Relaxed surfaces of LaCuSi (I41md)

Miller indices refer to the conventional cell with roughly a = 4.2 Å, c = 14.5 Å. A slab's termination, or an adsorbate's site, needn't be the most stable one. Unless it was free, the lattice is the bulk crystal's, which may come from another functional.

A (112) slab with N added as an adsorbate (Cu6La6NSi6), relaxed in RPBE with the first 10 atoms held:
19
Lattice="6.0084 0 0 0 7.9147 0 0 0 22.1337" pbc="T T F"
Cu 4.613 1.656 6.817
Cu 5.901 5.614 6.817
La 1.426 2.854 7.197
La 3.08 6.812 7.197
Si 4.325 3.932 7.34
Si 0.181 7.889 7.34
Cu 1.502 0.517 9.349
Cu 3.004 4.475 9.349
La 4.506 1.683 9.828
La 0 5.64 9.828
Si 1.477 2.798 10.281
Si 3.023 6.764 10.292
Cu 5.915 3.383 12.125
Cu 4.497 7.29 12.17
La 1.537 0.619 12.717
La 2.917 4.371 12.822
Si 6.007 5.634 12.892
Si 4.527 1.621 12.989
N 3.019 2.178 13.603

A (112) slab with N added as an adsorbate (Cu6La6NSi6), relaxed in RPBE with the first 10 atoms held:
19
Lattice="6.0084 0 0 0 7.9147 0 0 0 22.1337" pbc="T T F"
Si 4.426 1.726 6.776
Si 0.081 5.683 6.776
La 1.512 0.561 7.004
La 2.994 4.519 7.004
Cu 5.983 3.393 7.48
Cu 4.532 7.351 7.48
Si 1.502 2.796 9.349
Si 3.004 6.754 9.349
La 4.506 1.683 9.806
La 0 5.64 9.806
Cu 1.537 0.557 10.293
Cu 2.921 4.531 10.281
Si 0.127 7.883 12.21
Si 4.375 3.928 12.272
N 2.721 4.631 12.407
La 1.312 2.872 12.517
La 3.043 6.859 12.537
Cu 4.573 1.657 12.862
Cu 5.825 5.685 12.922
